Relaxed structures: I41/amd Sn(100) on I4/mmm La2BiO2(103)

6 cells of Sn(100) on 3 of La2BiO2(103), with [001] along [3-1-1]; the film is strained by +3.6% and −1.8% in the plane and −1.1% along its normal. The learned potential PET-MAD placed the film on the substrate, for up to three pairs of terminations. DFT then relaxed up to 6 Å on each side of the interface, with the rest of the substrate held and the rest of the film rigid, and the same atoms of each slab alone.

The interface (Bi12La24O24Sn48), relaxed in r2SCAN+rVV10:
108
Lattice="2.0289 9.325 0 -12.1734 0 0 0 0 34.56" pbc="T T F"
O -8.12 3.772 6.505
O -4.062 3.772 6.505
O -0.004 3.772 6.505
La -10.15 4.711 7.16
La -6.093 4.711 7.16
La -2.035 4.711 7.16
La -8.122 1.605 7.382
La -4.064 1.605 7.382
La -0.007 1.605 7.382
Bi -8.123 7.672 7.579
Bi -4.066 7.672 7.579
Bi -0.008 7.672 7.579
O -10.149 2.516 8.04
O -6.091 2.516 8.04
O -2.033 2.516 8.04
O -8.118 1.395 9.653
O -4.06 1.395 9.653
O -0.002 1.395 9.653
Bi -8.121 5.486 10.143
Bi -4.064 5.486 10.143
Bi -0.006 5.486 10.143
La -10.149 8.441 10.42
La -6.091 8.441 10.42
La -2.034 8.441 10.42
La -10.15 2.298 10.48
La -6.092 2.298 10.48
La -2.034 2.298 10.48
O -10.146 0.076 11.192
O -6.089 0.076 11.192
O -2.031 0.076 11.192
O -10.142 8.032 12.742
O -2.038 8.02 12.738
O -6.091 8.04 12.751
Bi -8.088 2.79 13.362
Bi -4.091 2.762 13.381
Bi -0.005 2.789 13.356
La -10.138 5.758 13.425
La -2.037 5.752 13.437
La -6.1 5.781 13.472
La -0.006 8.937 13.511
La -8.122 8.963 13.535
La -4.055 8.952 13.54
O 0.009 6.648 14.218
O -8.135 6.699 14.27
O -4.062 6.679 14.263
O -10.127 5.266 15.756
O -6.138 5.316 15.802
O -2.017 5.294 15.754
La -10.136 2.977 16.395
Bi -8.113 0.002 16.486
La -6.081 3.035 16.514
La -2.052 3.047 16.52
La -0.001 6.142 16.555
La -8.139 6.194 16.6
La -4.05 6.167 16.6
Bi -1.675 9.294 16.623
Bi 1.688 9.278 16.622
O -4.085 3.884 17.008
O 0.064 3.841 17.214
O -8.174 3.883 17.286
Sn -9.392 0.382 19.331
Sn -1.69 8.02 19.445
Sn -0.148 0.969 19.521
Sn -4.601 8.705 19.511
Sn -8.665 3.428 19.553
Sn 0.448 3.977 19.57
Sn -2.355 5.019 19.728
Sn 1.18 7.031 19.745
Sn -3.015 1.859 19.808
Sn -5.317 5.638 19.809
Sn -5.898 2.393 19.916
Sn -8.087 6.674 20.016
Sn -3.412 0.069 22.383
Sn -9.161 1.662 22.408
Sn -2.06 6.338 22.424
Sn -4.869 7.343 22.36
Sn 1.583 9 22.36
Sn -6.241 1.052 22.52
Sn 0.228 2.746 22.537
Sn -2.706 3.253 22.474
Sn -5.547 4.223 22.485
Sn -8.486 4.731 22.475
Sn 0.883 5.802 22.487
Sn -7.775 7.981 22.612
Sn -9.417 0.392 25.348
Sn -2.992 1.946 25.348
Sn -8.74 3.501 25.348
Sn -2.316 5.055 25.348
Sn -8.064 6.609 25.348
Sn -1.639 8.163 25.348
Sn -0.188 0.874 25.354
Sn -5.936 2.428 25.354
Sn 0.488 3.982 25.354
Sn -5.26 5.536 25.354
Sn 1.165 7.09 25.354
Sn -4.584 8.645 25.354
Sn -3.38 0.226 28.072
Sn -6.244 1.039 28.077
Sn -9.128 1.78 28.072
Sn 0.18 2.593 28.077
Sn -2.703 3.335 28.072
Sn -5.568 4.147 28.077
Sn -8.452 4.889 28.072
Sn 0.857 5.702 28.077
Sn -2.027 6.443 28.072
Sn -4.892 7.256 28.077
Sn -7.776 7.997 28.072
Sn 1.533 8.81 28.077

The strained slab of I41/amd Sn(100) alone (Sn48), relaxed in r2SCAN+rVV10:
48
Lattice="2.0289 9.325 0 -12.1734 0 0 0 0 21.6" pbc="T T F"
Sn -9.471 0.248 6.619
Sn -0.171 1.029 6.623
Sn -3.047 1.801 6.616
Sn -5.919 2.582 6.625
Sn -8.794 3.356 6.619
Sn 0.506 4.137 6.624
Sn -2.371 4.909 6.616
Sn -5.244 5.69 6.624
Sn -8.12 6.464 6.619
Sn 1.183 7.245 6.623
Sn -1.693 8.017 6.617
Sn -4.566 8.799 6.625
Sn -3.399 0.183 9.323
Sn -6.24 1.094 9.328
Sn -9.147 1.74 9.322
Sn 0.184 2.65 9.329
Sn -2.721 3.292 9.323
Sn -5.565 4.202 9.328
Sn -8.47 4.848 9.322
Sn 0.859 5.758 9.329
Sn -2.045 6.4 9.323
Sn -4.888 7.311 9.329
Sn -7.795 7.957 9.322
Sn 1.536 8.867 9.328
Sn -9.434 0.393 12.255
Sn -0.205 0.875 12.261
Sn -3.009 1.947 12.255
Sn -5.954 2.429 12.261
Sn -8.758 3.502 12.255
Sn 0.471 3.983 12.261
Sn -2.333 5.056 12.255
Sn -5.278 5.537 12.261
Sn -8.082 6.61 12.255
Sn 1.147 7.091 12.261
Sn -1.657 8.164 12.255
Sn -4.601 8.646 12.261
Sn -3.397 0.227 14.98
Sn -6.262 1.04 14.984
Sn -9.146 1.782 14.98
Sn 0.163 2.594 14.984
Sn -2.721 3.336 14.98
Sn -5.586 4.148 14.984
Sn -8.47 4.89 14.98
Sn 0.839 5.702 14.984
Sn -2.045 6.444 14.98
Sn -4.91 7.257 14.984
Sn -7.793 7.998 14.98
Sn 1.515 8.811 14.984
